Relaxed surfaces of Ti4SiC2 (Cmcm)

Miller indices refer to the conventional cell with roughly a = 3.1 Å, b = 10.4 Å, c = 10.9 Å. A slab's termination, or an adsorbate's site, needn't be the most stable one. Unless it was free, the lattice is the bulk crystal's, which may come from another functional.

A (130) slab (20 C, 10 Si and 40 Ti atoms), relaxed in r2SCAN:
70
Lattice="7.0115 0 0 0 10.8977 0 0 0 25.5356" pbc="T T F"
Si 6.894 8.173 7.173
Ti 2.343 8.173 7.625
Ti 4.888 6.588 7.742
Ti 4.888 9.759 7.742
C 2.855 6.142 7.897
C 2.855 10.204 7.897
C 5.626 0.688 8.276
C 5.626 4.761 8.276
Ti 0.691 5.546 8.258
Ti 0.691 10.801 8.258
Si 1.58 2.724 8.524
Ti 3.595 1.138 8.631
Ti 3.595 4.311 8.631
Ti 6.116 2.724 8.724
Si 4.773 8.173 9.717
Ti 0.281 8.173 9.791
Ti 2.748 6.612 9.996
Ti 2.748 9.735 9.996
C 0.678 6.103 10.233
C 0.678 10.244 10.233
Ti 5.591 5.461 10.474
Ti 5.591 10.886 10.474
C 3.521 0.67 10.661
C 3.521 4.779 10.661
Ti 1.483 1.187 10.885
Ti 1.483 4.262 10.885
Ti 3.976 2.724 11.02
Si 6.464 2.724 11.214
Si 2.633 8.173 12.033
Ti 5.148 8.173 12.203
Ti 0.604 6.594 12.27
Ti 0.604 9.752 12.27
C 5.577 6.116 12.566
C 5.577 10.23 12.566
Ti 3.477 0 12.768
Ti 3.477 5.449 12.768
C 1.377 0.667 12.969
C 1.377 4.781 12.969
Ti 6.35 1.145 13.265
Ti 1.806 2.724 13.332
Ti 6.35 4.303 13.265
Si 4.321 2.724 13.503
Si 0.49 8.173 14.321
Ti 2.978 8.173 14.515
Ti 5.471 6.636 14.651
Ti 5.471 9.711 14.651
C 3.433 6.119 14.875
C 3.433 10.227 14.875
Ti 1.363 0.012 15.062
Ti 1.363 5.437 15.062
C 6.276 0.654 15.302
C 6.276 4.795 15.302
Ti 4.206 1.163 15.54
Ti 4.206 4.286 15.54
Ti 6.672 2.724 15.745
Si 2.181 2.724 15.819
Ti 0.838 8.173 16.811
Ti 3.359 6.587 16.904
Ti 3.359 9.76 16.904
Si 5.374 8.173 17.012
Ti 6.263 0.097 17.278
Ti 6.263 5.352 17.278
C 1.327 6.137 17.26
C 1.327 10.21 17.26
C 4.099 0.693 17.638
C 4.099 4.756 17.638
Ti 2.066 1.139 17.794
Ti 2.066 4.31 17.794
Ti 4.61 2.724 17.911
Si 0.06 2.724 18.363

A (001) slab (4 C, 2 Si and 8 Ti atoms), relaxed in r2SCAN with the first 5 atoms held:
14
Lattice="3.14 0 0 1.57 5.1941 0 0 0 24.0306" pbc="T T F"
Ti 0 0 10.074
C 1.57 1.403 10.735
Ti 3.14 2.725 11.232
Ti 1.57 0.834 12.799
Si 1.57 4.054 12.799
Si 3.14 1.18 7.291
Ti 3.14 4.385 7.514
Ti 1.57 2.442 8.893
C 3.14 3.792 9.444
Ti 3.14 2.699 14.351
C 1.57 1.403 14.916
Ti 1.57 5.15 15.357
C 3.14 3.781 16.201
Ti 1.57 2.555 16.659

A (131) slab (20 C, 10 Si and 40 Ti atoms), relaxed in r2SCAN with the first 27 atoms held:
70
Lattice="7.0115 0 0 2.1092 11.1431 0 0 0 25.9064" pbc="T T F"
Ti 2.793 9.687 11.006
C 7.711 10.286 11.359
Ti 5.677 10.715 11.732
Ti 4.811 5.108 11.9
Si 6.851 6.696 11.963
Ti 7.695 3.872 12.143
C 2.777 4.564 12.065
Ti 2.357 6.662 12.122
Ti 6.023 1.082 12.163
C 5.602 3.18 12.221
Si 1.528 1.048 12.323
Ti 3.568 2.637 12.386
Ti 4.811 8.173 12.554
C 2.777 8.601 12.926
Ti 7.695 9.201 13.28
C 5.602 9.801 13.634
Ti 3.568 10.229 14.007
Ti 2.702 4.622 14.174
Si 4.742 6.211 14.238
C 7.68 4.079 14.34
Ti 3.913 0.596 14.438
Ti 5.586 3.387 14.418
Ti 7.259 6.177 14.397
C 3.493 2.695 14.496
Si 6.431 0.562 14.598
Ti 1.459 2.151 14.661
Ti 2.702 7.687 14.829
Si 4.105 7.749 7.23
Ti 2.113 6.099 7.444
C 7.099 5.6 7.523
Si 5.889 2.202 7.606
C 2.902 4.221 7.592
Ti 3.446 2.316 7.684
Ti 6.558 7.622 7.67
Ti 4.966 4.949 7.775
Ti 0.833 3.7 7.884
Ti 2.069 9.13 8.08
C 7.04 9.536 8.36
Ti 4.884 10.028 8.853
C 2.818 10.72 9.038
Ti 5.658 0.064 9.39
Ti 1.115 1.525 9.745
Ti 6.982 5.609 9.688
Si 1.981 7.202 9.707
C 4.914 5.064 9.82
Ti 4.502 7.163 9.795
Ti 2.801 4.384 9.906
Si 3.623 1.514 10.02
C 0.736 3.67 9.953
Ti 5.687 3.121 10.073
Ti 6.959 8.652 10.318
C 4.888 9.08 10.668
C 7.677 8.13 15.185
Ti 5.598 8.732 15.531
C 3.499 9.332 15.936
Ti 8.424 9.768 16.297
Ti 7.62 4.139 16.414
Ti 3.503 2.869 16.54
Ti 1.815 0.15 16.672
C 5.584 3.618 16.684
Ti 5.127 5.687 16.656
C 1.359 2.197 16.803
Si 2.651 5.638 16.802
Ti 6.343 1.739 16.862
Si 4.276 0.169 17.024
Ti 7.61 7.143 17.01
C 5.617 7.586 17.561
Ti 3.446 8.132 17.581
C 8.406 8.688 18.088
Ti 6.521 9.201 18.418

A (023) slab (32 C, 16 Si and 64 Ti atoms), relaxed in r2SCAN:
112
Lattice="6.2799 0 0 1.57 19.0148 0 0 0 26.6072" pbc="T T F"
Ti 1.571 15.937 7.707
Ti 3.138 1.949 7.785
Ti 6.282 1.961 7.777
Ti 3.054 18.546 7.836
Ti 6.366 18.546 7.836
Ti 3.14 5.704 8.239
Ti 6.28 5.708 8.236
C 1.57 6.99 8.497
C 4.71 6.991 8.498
Si 1.57 3.664 8.772
Si 4.711 3.662 8.771
C 3.08 16.678 8.751
C 6.34 16.678 8.75
C 3.14 0.301 8.921
Si 1.574 13.399 8.868
C 6.28 0.373 9.034
Ti 3.143 8.44 9.036
Ti 6.277 8.443 9.035
Si 4.706 13.31 9.007
C 1.569 9.923 9.104
C 4.71 9.924 9.093
Ti 3.139 11.353 9.314
Ti 6.28 11.354 9.31
Ti 4.711 17.429 9.832
Ti 1.569 17.544 9.996
Ti 3.171 14.984 10.073
Ti 6.249 14.979 10.067
Ti 1.572 1.132 10.365
Ti 4.708 1.135 10.363
Ti 1.569 6.223 10.576
Ti 4.711 6.223 10.577
Ti 3.141 3.799 10.797
Ti 6.28 3.806 10.803
Ti 1.574 9.896 11.184
Ti 4.705 9.893 11.187
C 3.138 11.255 11.465
C 6.281 11.254 11.456
C 3.14 1.893 11.707
C 6.28 1.898 11.71
Si 3.139 7.882 11.707
Si 6.28 7.89 11.714
Ti 1.567 12.784 11.769
Ti 4.712 12.762 11.793
C 1.57 4.613 11.963
C 4.71 4.612 11.964
Si 3.177 17.661 11.96
Si 6.244 17.663 11.965
C 3.136 14.287 12.09
C 6.283 14.291 12.082
Ti 1.57 15.676 12.428
Ti 4.71 15.654 12.432
Ti 1.566 2.705 12.849
Ti 4.714 2.705 12.85
Ti 3.138 0.285 13.093
Ti 6.282 0.254 13.062
Ti 3.14 5.389 13.3
Ti 6.28 5.391 13.307
Ti 3.138 10.526 13.545
Ti 6.282 10.495 13.514
Ti 1.573 8.075 13.758
Ti 4.706 8.075 13.757
Ti 3.14 14.118 14.179
Ti 6.28 14.141 14.175
C 1.573 15.508 14.517
C 4.707 15.504 14.525
C 1.57 6.167 14.644
C 4.71 6.168 14.644
Si 1.533 12.134 14.647
Si 4.746 12.132 14.643
Ti 3.143 17.011 14.838
Ti 6.278 17.032 14.814
Si 3.14 2.89 14.893
Si 6.28 2.898 14.9
C 3.14 8.882 14.897
C 6.28 8.887 14.9
C 1.572 18.54 15.142
C 4.708 18.541 15.151
Ti 1.566 0.884 15.423
Ti 4.715 0.887 15.42
Ti 3.14 6.975 15.805
Ti 6.279 6.981 15.81
Ti 1.571 4.557 16.031
Ti 4.709 4.557 16.03
Ti 1.568 9.648 16.242
Ti 4.711 9.645 16.244
Ti 1.539 14.811 16.535
Ti 4.74 14.816 16.54
Ti 3.141 12.251 16.611
Ti 6.279 12.365 16.775
Ti 1.571 18.442 17.294
Ti 4.71 18.441 17.297
C 1.571 0.857 17.503
C 4.71 0.856 17.514
Ti 3.143 2.337 17.573
Ti 6.277 2.34 17.571
C 3.14 10.407 17.573
Si 6.284 16.485 17.6
C 6.28 10.479 17.686
Si 3.136 16.396 17.74
Si 1.57 7.116 17.836
Si 4.709 7.118 17.836
C 1.629 13.117 17.856
C 4.65 13.117 17.857
C 1.57 3.79 18.11
C 4.709 3.789 18.109
Ti 3.14 5.072 18.371
Ti 6.28 5.076 18.368
Ti 3.138 8.819 18.83
Ti 6.281 8.831 18.822
Ti 1.656 11.249 18.771
Ti 4.624 11.249 18.771
Ti 3.138 13.858 18.9
